Relaxed structures from a DFT study of Hf(NMe2)4 adsorbed on GaN(0001), with NH2 on three in four of the top Ga atoms and NH3 on the rest

They can include metastable forms and reference structures, such as a clean host or a free molecule. Learned potentials proposed many of the starting structures, and made any amorphous part.

A slab (C8Ga48H60HfN64), relaxed in r2SCAN+rVV10 with the first 57 atoms held:
181
Lattice="11.0056 0 0 -5.5028 9.5311 0 0 0 36" pbc="T T F"
H 1.828 0.011 5
H -0.904 1.588 5
H 1.828 3.165 5
H 7.331 3.188 5
H 4.598 4.766 5
H 7.33 6.342 5
H 1.827 6.365 5
H -0.904 7.942 5
H 1.828 9.52 5
N 7.339 0.003 6.02
N 4.586 1.588 5.954
N 10.085 1.588 6.02
N 1.836 3.18 6.02
N 7.339 3.174 6.02
N -0.917 4.766 5.954
N 4.582 4.766 6.02
N -3.667 6.357 6.02
N 1.836 6.351 6.02
N -0.921 7.942 6.02
N 4.586 7.943 5.954
N -3.667 9.528 6.02
Ga 3.708 0.068 6.603
Ga 0.917 1.588 6.64
Ga 6.341 1.589 6.604
Ga 3.708 3.109 6.603
Ga -1.795 3.245 6.604
Ga 0.839 4.766 6.603
Ga 6.42 4.766 6.64
Ga -1.795 6.286 6.603
Ga 3.708 6.422 6.603
Ga 0.917 7.943 6.64
Ga 6.342 7.943 6.603
Ga 3.708 9.463 6.604
N 3.668 0 8.56
N 9.171 0 8.56
N 0.917 1.589 8.56
N 6.42 1.589 8.56
N -1.834 3.177 8.56
N 3.668 3.177 8.56
N 0.917 4.766 8.56
N 6.42 4.766 8.56
N -1.834 6.354 8.56
N 3.668 6.354 8.56
N -4.586 7.943 8.56
N 0.917 7.943 8.56
Ga 1.834 0 9.198
Ga 7.337 0 9.198
Ga -0.917 1.589 9.198
Ga 4.586 1.589 9.198
Ga 1.834 3.177 9.198
Ga 7.337 3.177 9.198
Ga -0.917 4.766 9.198
Ga 4.586 4.766 9.198
Ga -3.668 6.354 9.198
Ga 1.834 6.354 9.198
Ga -0.917 7.943 9.198
Ga 4.586 7.943 9.198
N 1.836 0.004 11.143
N -0.912 1.586 11.138
N 4.586 1.586 11.147
N 1.83 3.171 11.137
N 7.338 3.182 11.137
N -0.919 4.766 11.146
N 4.591 4.764 11.135
N 1.832 6.361 11.137
N 7.334 6.354 11.145
N -0.915 7.941 11.144
N 4.587 7.944 11.146
N 1.829 9.528 11.138
Ga 9.165 0.005 11.782
Ga 0.917 1.586 11.806
Ga 6.427 1.592 11.781
Ga 3.664 3.182 11.777
Ga 9.172 3.169 11.782
Ga 0.923 4.767 11.776
Ga 6.42 4.765 11.801
Ga 3.667 6.349 11.776
Ga -1.838 6.357 11.79
Ga -4.582 7.949 11.79
Ga 0.916 7.944 11.805
Ga -1.834 9.525 11.792
N 9.157 0.005 13.724
N 0.918 1.584 13.746
N 6.432 1.599 13.722
N 3.662 3.184 13.715
N 9.176 3.162 13.725
N 0.927 4.767 13.714
N 6.42 4.764 13.739
N 3.667 6.345 13.714
N -1.844 6.351 13.744
N 0.914 7.944 13.744
N -4.584 7.958 13.741
N -1.827 9.522 13.746
Ga 4.591 1.599 14.283
Ga -0.908 4.755 14.285
Ga 4.572 7.942 14.285
Ga 1.846 0.012 14.415
Ga 7.324 0.003 14.398
Ga 10.094 1.575 14.401
Ga 1.83 3.178 14.391
Ga 7.346 3.188 14.396
Ga 4.585 4.761 14.393
Ga 1.839 6.355 14.389
Ga 7.317 6.356 14.392
Ga -0.913 7.926 14.41
N 7.193 0.076 16.313
N 1.973 0.166 16.319
N 10.104 1.422 16.318
N 4.646 1.692 16.268
N 1.731 3.201 16.305
N 7.477 3.282 16.311
N -0.853 4.671 16.279
N 4.616 4.668 16.308
N 1.902 6.43 16.302
N 7.114 6.401 16.289
N -0.827 7.763 16.316
N 4.476 7.937 16.278
H 4.684 2.698 16.526
H -0.006 4.128 16.54
H 3.588 7.469 16.545
H 5.489 1.192 16.594
H 1.847 2.225 16.589
H -1.718 4.201 16.593
H 5.404 5.253 16.594
H 1 6.832 16.571
H 5.274 7.404 16.637
H 4.498 8.921 16.594
H 8.056 0.453 16.698
H 3.799 1.276 16.662
H -0.065 1.872 16.679
H 9.352 1.986 16.707
H 7.38 2.35 16.706
H 2.554 3.655 16.69
H 6.661 3.77 16.672
H 3.814 5.156 16.698
H 1.866 5.495 16.697
H -0.783 5.618 16.657
H -3.585 7.279 16.69
H 1.671 8.658 16.674
H 1.099 0.095 16.828
H 7.591 5.654 16.782
H -1.7 7.53 16.773
H -0.458 8.585 16.784
H -2.868 9.065 16.753
H 3.374 2.633 18.598
H 5.825 2.645 18.612
H -2.499 5.8 18.62
H 0.627 7.817 18.609
H -4.277 7.595 18.742
H 2.275 8.18 19.135
H 1.571 6.577 19.434
C 1.349 7.656 19.422
H 2.505 1.507 19.643
H 6.697 1.46 19.602
C 3.415 2.112 19.565
C 5.806 2.092 19.562
H -1.046 5.998 19.611
C -2.12 6.203 19.57
N 4.604 1.294 19.696
N -2.381 7.622 19.706
C -3.803 7.903 19.687
H -3.994 8.973 19.815
H 3.365 2.887 20.347
H 5.886 2.845 20.363
H -2.604 5.618 20.37
H 6.671 7.375 20.495
Hf -1.021 8.949 20.5
N 0.816 8.123 20.685
H 2.672 8.423 21.648
C 1.716 7.897 21.79
H 1.95 6.829 21.909
N -1.683 9.302 22.382
H 4.436 1.772 22.504
H -2.456 7.358 22.585
H 1.268 8.253 22.719
C 3.929 1.018 23.109
C -2.368 8.287 23.157
H 2.94 1.414 23.385
H -3.383 8.605 23.436
H 4.498 0.893 24.042
H -1.831 8.057 24.088

A slab (C8Ga48H60HfN64), relaxed in r2SCAN+rVV10 with the first 57 atoms held:
181
Lattice="11.0056 0 0 -5.5028 9.5311 0 0 0 36" pbc="T T F"
H 1.828 0.011 5
H -0.904 1.588 5
H 1.828 3.165 5
H 7.331 3.188 5
H 4.598 4.766 5
H 7.33 6.342 5
H 1.827 6.365 5
H -0.904 7.942 5
H 1.828 9.52 5
N 7.339 0.003 6.02
N 4.586 1.588 5.954
N 10.085 1.588 6.02
N 1.836 3.18 6.02
N 7.339 3.174 6.02
N -0.917 4.766 5.954
N 4.582 4.766 6.02
N -3.667 6.357 6.02
N 1.836 6.351 6.02
N -0.921 7.942 6.02
N 4.586 7.943 5.954
N -3.667 9.528 6.02
Ga 3.708 0.068 6.603
Ga 0.917 1.588 6.64
Ga 6.341 1.589 6.604
Ga 3.708 3.109 6.603
Ga -1.795 3.245 6.604
Ga 0.839 4.766 6.603
Ga 6.42 4.766 6.64
Ga -1.795 6.286 6.603
Ga 3.708 6.422 6.603
Ga 0.917 7.943 6.64
Ga 6.342 7.943 6.603
Ga 3.708 9.463 6.604
N 3.668 0 8.56
N 9.171 0 8.56
N 0.917 1.589 8.56
N 6.42 1.589 8.56
N -1.834 3.177 8.56
N 3.668 3.177 8.56
N 0.917 4.766 8.56
N 6.42 4.766 8.56
N -1.834 6.354 8.56
N 3.668 6.354 8.56
N -4.586 7.943 8.56
N 0.917 7.943 8.56
Ga 1.834 0 9.198
Ga 7.337 0 9.198
Ga -0.917 1.589 9.198
Ga 4.586 1.589 9.198
Ga 1.834 3.177 9.198
Ga 7.337 3.177 9.198
Ga -0.917 4.766 9.198
Ga 4.586 4.766 9.198
Ga -3.668 6.354 9.198
Ga 1.834 6.354 9.198
Ga -0.917 7.943 9.198
Ga 4.586 7.943 9.198
N 1.834 0.002 11.144
N -0.912 1.586 11.138
N 4.587 1.587 11.146
N 1.83 3.172 11.136
N 7.338 3.183 11.138
N -0.919 4.766 11.146
N 4.593 4.765 11.137
N 1.832 6.36 11.136
N 7.333 6.354 11.144
N -0.915 7.939 11.144
N 4.588 7.944 11.146
N 1.83 9.529 11.137
Ga 9.164 0.004 11.782
Ga 0.917 1.587 11.803
Ga 6.428 1.593 11.782
Ga 3.664 3.182 11.775
Ga 9.171 3.169 11.783
Ga 0.923 4.767 11.777
Ga 6.423 4.766 11.805
Ga 3.667 6.349 11.776
Ga -1.841 6.355 11.792
Ga -4.581 7.945 11.794
Ga 0.918 7.944 11.802
Ga -1.834 9.526 11.788
N 9.155 0.003 13.723
N 0.919 1.587 13.742
N 6.433 1.599 13.724
N 3.661 3.184 13.713
N 9.176 3.162 13.724
N 0.927 4.767 13.715
N 6.424 4.767 13.746
N -1.847 6.349 13.745
N 3.665 6.345 13.713
N 0.917 7.944 13.74
N -1.827 9.525 13.739
N -4.583 7.951 13.75
Ga 4.591 1.6 14.279
Ga -0.907 4.756 14.288
Ga 4.571 7.94 14.288
Ga 1.844 0.014 14.405
Ga 7.323 0.002 14.401
Ga 10.095 1.573 14.394
Ga 1.831 3.179 14.395
Ga 7.346 3.187 14.401
Ga 4.585 4.762 14.386
Ga 1.839 6.355 14.391
Ga 7.322 6.354 14.418
Ga -0.91 7.928 14.394
N 7.18 0.079 16.317
N 1.988 0.167 16.308
N 10.103 1.409 16.306
N 4.636 1.694 16.269
N 1.728 3.196 16.31
N 7.486 3.263 16.317
N -0.861 4.656 16.279
N 4.611 4.667 16.297
N 1.9 6.433 16.304
N 7.121 6.408 16.322
N -0.848 7.739 16.29
N 4.463 7.936 16.28
H 4.678 2.701 16.52
H -0.015 4.114 16.543
H 3.568 7.476 16.541
H 5.477 1.187 16.59
H 3.777 1.282 16.642
H 1.842 2.218 16.59
H -1.727 4.178 16.577
H 5.409 5.24 16.583
H 0.996 6.834 16.57
H 4.492 8.921 16.592
H 8.046 0.442 16.707
H -0.076 1.87 16.677
H 9.338 1.962 16.685
H 7.338 2.334 16.703
H 2.548 3.647 16.706
H 6.712 3.8 16.698
H 3.815 5.163 16.686
H 1.865 5.5 16.704
H -0.799 5.595 16.677
H -3.669 7.318 16.713
H -1.726 7.443 16.697
H 5.249 7.396 16.653
H 1.635 8.663 16.686
H -2.854 9.037 16.7
H 1.121 0.09 16.827
H -0.505 8.535 16.815
H 7.619 5.717 16.874
H 5.264 3.325 18.545
H 8.928 3.244 18.621
H -0.002 6.847 18.608
H -2.036 8.27 18.719
H 4.956 5.785 18.836
H -0.441 2.708 19.043
H 9.171 1.639 19.307
C -1.493 2.684 19.369
H 6.496 2.492 19.517
C 5.733 3.275 19.537
H 0.075 5.383 19.606
C -0.306 6.408 19.569
N -1.748 6.425 19.735
C -2.268 7.774 19.676
H -3.357 7.784 19.788
N 6.313 4.55 19.907
C 5.334 5.616 19.855
H 4.952 2.965 20.25
H 5.762 6.56 20.211
H 0.205 6.985 20.358
H 4.464 5.397 20.495
H -1.847 8.415 20.468
Hf -2.82 4.912 20.631
N -1.679 3.246 20.691
H 0.112 2.5 21.525
C -0.972 2.518 21.715
H 9.698 1.472 21.774
N -3.095 5.553 22.536
H -1.192 6.447 22.588
H -1.139 2.982 22.689
H 5.963 4.825 22.807
C -2.072 6.313 23.225
C 6.726 5.385 23.351
H -2.43 7.313 23.512
H 6.294 6.355 23.641
H -1.744 5.809 24.146
H 6.949 4.84 24.28

A slab (C8Ga48H60HfN64), relaxed in r2SCAN+rVV10 with the first 57 atoms held:
181
Lattice="11.0056 0 0 -5.5028 9.5311 0 0 0 36" pbc="T T F"
H 1.828 0.011 5
H -0.904 1.588 5
H 1.828 3.165 5
H 7.331 3.188 5
H 4.598 4.766 5
H 7.33 6.342 5
H 1.827 6.365 5
H -0.904 7.942 5
H 1.828 9.52 5
N 7.339 0.003 6.02
N 4.586 1.588 5.954
N 10.085 1.588 6.02
N 1.836 3.18 6.02
N 7.339 3.174 6.02
N -0.917 4.766 5.954
N 4.582 4.766 6.02
N -3.667 6.357 6.02
N 1.836 6.351 6.02
N -0.921 7.942 6.02
N 4.586 7.943 5.954
N -3.667 9.528 6.02
Ga 3.708 0.068 6.603
Ga 0.917 1.588 6.64
Ga 6.341 1.589 6.604
Ga 3.708 3.109 6.603
Ga -1.795 3.245 6.604
Ga 0.839 4.766 6.603
Ga 6.42 4.766 6.64
Ga -1.795 6.286 6.603
Ga 3.708 6.422 6.603
Ga 0.917 7.943 6.64
Ga 6.342 7.943 6.603
Ga 3.708 9.463 6.604
N 3.668 0 8.56
N 9.171 0 8.56
N 0.917 1.589 8.56
N 6.42 1.589 8.56
N -1.834 3.177 8.56
N 3.668 3.177 8.56
N 0.917 4.766 8.56
N 6.42 4.766 8.56
N -1.834 6.354 8.56
N 3.668 6.354 8.56
N -4.586 7.943 8.56
N 0.917 7.943 8.56
Ga 1.834 0 9.198
Ga 7.337 0 9.198
Ga -0.917 1.589 9.198
Ga 4.586 1.589 9.198
Ga 1.834 3.177 9.198
Ga 7.337 3.177 9.198
Ga -0.917 4.766 9.198
Ga 4.586 4.766 9.198
Ga -3.668 6.354 9.198
Ga 1.834 6.354 9.198
Ga -0.917 7.943 9.198
Ga 4.586 7.943 9.198
N 1.835 0.004 11.143
N -0.911 1.586 11.138
N 4.586 1.586 11.147
N 1.83 3.172 11.137
N 7.335 3.183 11.137
N -0.918 4.766 11.145
N 4.592 4.764 11.137
N 1.832 6.36 11.136
N 7.333 6.354 11.143
N -0.915 7.941 11.144
N 4.588 7.944 11.146
N 1.828 9.529 11.137
Ga 9.164 0.004 11.778
Ga 0.918 1.587 11.805
Ga 6.426 1.592 11.783
Ga 3.664 3.181 11.777
Ga 9.17 3.17 11.778
Ga 0.924 4.767 11.778
Ga 6.421 4.766 11.804
Ga 3.666 6.349 11.776
Ga -1.84 6.356 11.788
Ga -4.58 7.947 11.792
Ga 0.917 7.943 11.802
Ga -1.835 9.527 11.793
N 9.155 0.003 13.718
N 0.919 1.585 13.745
N 6.431 1.599 13.726
N 3.662 3.183 13.716
N 9.171 3.164 13.718
N 0.928 4.768 13.716
N 6.423 4.768 13.744
N -1.846 6.349 13.738
N 3.665 6.346 13.714
N 0.916 7.942 13.741
N -4.581 7.956 13.745
N -1.829 9.525 13.746
Ga 4.59 1.6 14.288
Ga -0.909 4.754 14.28
Ga 4.573 7.942 14.28
Ga 1.844 0.014 14.42
Ga 7.323 0 14.397
Ga 10.09 1.577 14.385
Ga 1.831 3.179 14.396
Ga 7.346 3.189 14.4
Ga 4.584 4.762 14.387
Ga 1.839 6.356 14.396
Ga 7.322 6.358 14.407
Ga -0.913 7.924 14.395
N 7.199 0.066 16.314
N 1.976 0.168 16.325
N 10.1 1.434 16.296
N 4.641 1.693 16.283
N 1.739 3.199 16.311
N 7.474 3.278 16.317
N -0.855 4.676 16.271
N 4.626 4.673 16.3
N 1.915 6.43 16.312
N 7.14 6.402 16.311
N -0.817 7.746 16.291
N 4.493 7.945 16.271
H 4.687 2.698 16.543
H -0.008 4.141 16.542
H 5.48 1.18 16.599
H -0.058 1.875 16.642
H 1.849 2.221 16.593
H -1.718 4.21 16.593
H 5.423 5.256 16.567
H -0.789 5.634 16.625
H 1.015 6.824 16.596
H 5.297 7.422 16.628
H 3.612 7.475 16.552
H 4.514 8.929 16.584
H 8.055 0.473 16.683
H 3.784 1.279 16.657
H 9.361 2.011 16.69
H 7.376 2.345 16.71
H 2.565 3.647 16.7
H 6.658 3.767 16.677
H 3.833 5.171 16.696
H 1.887 5.491 16.699
H -3.584 7.281 16.729
H 1.717 8.649 16.681
H 7.626 5.662 16.807
H -1.697 7.582 16.764
H -0.362 8.526 16.752
H -2.866 9.061 16.752
H 1.11 0.093 16.85
H 9.3 0.12 18.59
H 5.816 6.27 18.573
H -0.925 6.523 18.636
H 0.279 1.648 18.728
H -0.839 8.997 18.72
H 6.035 4.624 19.157
H 4.457 5.422 19.326
C 5.545 5.583 19.389
H -2.269 5.676 19.43
C -1.586 6.527 19.515
H 3.808 8.153 19.542
C 4.103 9.206 19.547
N -2.325 7.771 19.623
C -1.427 8.909 19.646
C 0.447 1.195 19.714
H 3.522 0.316 19.764
N 5.53 9.339 19.764
H 1.515 1.292 19.938
H 9.029 0.183 20.336
H -0.939 6.353 20.391
H -0.096 1.807 20.452
Hf -4.187 7.936 20.503
H -0.703 8.846 20.474
N 5.953 6.119 20.67
H 6.146 4.265 21.662
H 4.566 5.041 21.841
C 5.646 5.239 21.771
N -3.784 8.57 22.383
H -2.048 7.387 22.484
H 0.089 0.338 22.606
H 5.969 5.686 22.712
C -2.61 8.103 23.091
C -4.54 9.526 23.163
H -1.93 8.93 23.344
H 1.569 0.877 23.422
H -2.878 7.601 24.033
H -4.892 9.088 24.109

A slab (C8Ga48H60HfN64), relaxed in r2SCAN+rVV10 with the first 57 atoms held:
181
Lattice="11.0056 0 0 -5.5028 9.5311 0 0 0 36" pbc="T T F"
H 1.828 0.011 5
H -0.904 1.588 5
H 1.828 3.165 5
H 7.331 3.188 5
H 4.598 4.766 5
H 7.33 6.342 5
H 1.827 6.365 5
H -0.904 7.942 5
H 1.828 9.52 5
N 7.339 0.003 6.02
N 4.586 1.588 5.954
N 10.085 1.588 6.02
N 1.836 3.18 6.02
N 7.339 3.174 6.02
N -0.917 4.766 5.954
N 4.582 4.766 6.02
N -3.667 6.357 6.02
N 1.836 6.351 6.02
N -0.921 7.942 6.02
N 4.586 7.943 5.954
N -3.667 9.528 6.02
Ga 3.708 0.068 6.603
Ga 0.917 1.588 6.64
Ga 6.341 1.589 6.604
Ga 3.708 3.109 6.603
Ga -1.795 3.245 6.604
Ga 0.839 4.766 6.603
Ga 6.42 4.766 6.64
Ga -1.795 6.286 6.603
Ga 3.708 6.422 6.603
Ga 0.917 7.943 6.64
Ga 6.342 7.943 6.603
Ga 3.708 9.463 6.604
N 3.668 0 8.56
N 9.171 0 8.56
N 0.917 1.589 8.56
N 6.42 1.589 8.56
N -1.834 3.177 8.56
N 3.668 3.177 8.56
N 0.917 4.766 8.56
N 6.42 4.766 8.56
N -1.834 6.354 8.56
N 3.668 6.354 8.56
N -4.586 7.943 8.56
N 0.917 7.943 8.56
Ga 1.834 0 9.198
Ga 7.337 0 9.198
Ga -0.917 1.589 9.198
Ga 4.586 1.589 9.198
Ga 1.834 3.177 9.198
Ga 7.337 3.177 9.198
Ga -0.917 4.766 9.198
Ga 4.586 4.766 9.198
Ga -3.668 6.354 9.198
Ga 1.834 6.354 9.198
Ga -0.917 7.943 9.198
Ga 4.586 7.943 9.198
N 1.837 0.004 11.143
N -0.911 1.587 11.137
N 4.586 1.586 11.146
N 1.83 3.172 11.137
N 7.338 3.183 11.137
N -0.919 4.766 11.147
N 4.592 4.765 11.136
N 1.832 6.36 11.137
N 7.335 6.354 11.145
N -0.915 7.94 11.143
N 4.587 7.943 11.145
N 1.829 9.527 11.138
Ga 9.166 0.005 11.779
Ga 0.917 1.587 11.805
Ga 6.427 1.593 11.779
Ga 3.665 3.182 11.777
Ga 9.172 3.169 11.783
Ga 0.923 4.767 11.778
Ga 6.42 4.765 11.802
Ga 3.666 6.348 11.778
Ga -1.838 6.357 11.793
Ga -4.581 7.947 11.788
Ga 0.915 7.943 11.805
Ga -1.833 9.524 11.793
N 9.16 0.006 13.719
N 0.918 1.584 13.744
N 6.432 1.601 13.719
N 3.664 3.184 13.714
N 9.176 3.162 13.726
N 0.927 4.768 13.716
N 6.42 4.766 13.74
N 3.665 6.344 13.717
N -1.842 6.353 13.748
N 0.914 7.943 13.745
N -4.584 7.956 13.739
N -1.824 9.521 13.746
Ga 4.593 1.6 14.282
Ga -0.909 4.755 14.289
Ga 4.572 7.942 14.282
Ga 1.846 0.011 14.407
Ga 7.327 0.004 14.387
Ga 10.095 1.575 14.401
Ga 1.832 3.179 14.389
Ga 7.345 3.189 14.397
Ga 4.586 4.761 14.396
Ga 1.838 6.356 14.396
Ga 7.319 6.358 14.395
Ga -0.909 7.928 14.421
N 1.98 0.147 16.311
N 7.199 0.067 16.297
N 10.108 1.417 16.318
N 4.638 1.672 16.273
N 1.735 3.189 16.301
N 7.468 3.269 16.313
N -0.852 4.663 16.283
N 4.612 4.66 16.311
N 1.903 6.424 16.311
N 7.114 6.376 16.291
N -0.84 7.736 16.325
N 4.476 7.933 16.273
H -0.006 4.12 16.543
H 3.588 7.468 16.543
H 3.781 1.241 16.632
H 5.478 1.161 16.589
H 1.843 2.208 16.571
H 4.673 2.671 16.552
H -1.717 4.195 16.599
H 5.403 5.244 16.596
H 1.001 6.82 16.593
H 5.272 7.396 16.628
H 1.654 8.644 16.647
H 4.504 8.915 16.593
H 8.069 0.419 16.689
H -0.063 1.871 16.679
H 9.353 1.972 16.713
H 7.393 2.326 16.685
H 2.561 3.63 16.696
H 6.637 3.727 16.682
H 3.812 5.154 16.699
H 1.875 5.485 16.699
H -0.78 5.612 16.658
H -3.594 7.232 16.741
H -2.884 9.009 16.724
H 1.103 0.083 16.817
H 7.57 5.604 16.764
H -1.722 7.479 16.753
H -0.472 8.521 16.854
H 2.559 1.306 18.597
H 6.568 1.4 18.573
H -2.709 5.883 18.705
H 6.218 7.225 18.673
H 1.369 8.447 18.788
H 1.078 2.025 19.216
H 2.589 2.956 19.237
C 2.163 1.953 19.394
C 6.037 1.4 19.535
H 5.277 2.186 19.505
C -4.455 7.728 19.593
H -4.846 8.749 19.582
C -2.473 6.387 19.654
N -3.01 7.732 19.711
N 5.435 0.111 19.805
H -1.383 6.393 19.752
C 0.918 8.579 19.781
H 0.471 7.62 20.066
H 6.774 1.673 20.308
H 6.071 7.193 20.43
H -2.876 5.751 20.458
H 1.738 8.776 20.489
Hf -1.923 9.258 20.572
N 2.476 1.414 20.701
H 0.845 2.281 21.724
C 1.942 2.21 21.779
H 2.333 3.238 21.754
N -1.566 8.625 22.465
H -3.377 7.565 22.581
H 2.208 1.77 22.741
H 0.317 9.527 22.671
C -2.492 7.777 23.187
C -0.373 8.899 23.239
H -2.034 6.814 23.459
H 0.156 7.974 23.511
H -2.83 8.25 24.12
H -0.612 9.422 24.177

The free adsorbate (C8H24HfN4), relaxed in r2SCAN+rVV10:
37
C8H24HfN4
Hf 0.019 -0.016 0.006
C -0.933 2.299 -1.848
N 0.115 1.741 -1.022
C 1.312 2.555 -1.053
H -1.225 3.305 -1.509
H -0.62 2.391 -2.899
H -1.824 1.667 -1.825
H 1.704 2.667 -2.076
H 2.101 2.106 -0.442
H 1.126 3.568 -0.666
C 2.737 -1.297 1.09
N 1.859 -0.872 0.027
C 2.447 -1.056 -1.284
H 3.686 -0.74 1.081
H 2.263 -1.136 2.06
H 2.99 -2.364 1.007
H 1.768 -0.701 -2.07
H 2.664 -2.114 -1.495
H 3.388 -0.497 -1.395
C -0.596 1.66 2.607
N -0.548 0.392 1.915
C -1.058 -0.69 2.734
H -0.22 2.459 1.965
H 0.012 1.645 3.524
H -1.623 1.922 2.906
H -1.034 -1.638 2.186
H -0.464 -0.823 3.651
H -2.099 -0.514 3.043
C -2.752 -0.971 -0.659
N -1.347 -1.276 -0.833
C -1.147 -2.5 -1.573
H -2.882 -0.061 -0.062
H -3.262 -0.81 -1.621
H -3.285 -1.78 -0.137
H -0.082 -2.716 -1.68
H -1.613 -3.361 -1.07
H -1.583 -2.443 -2.582
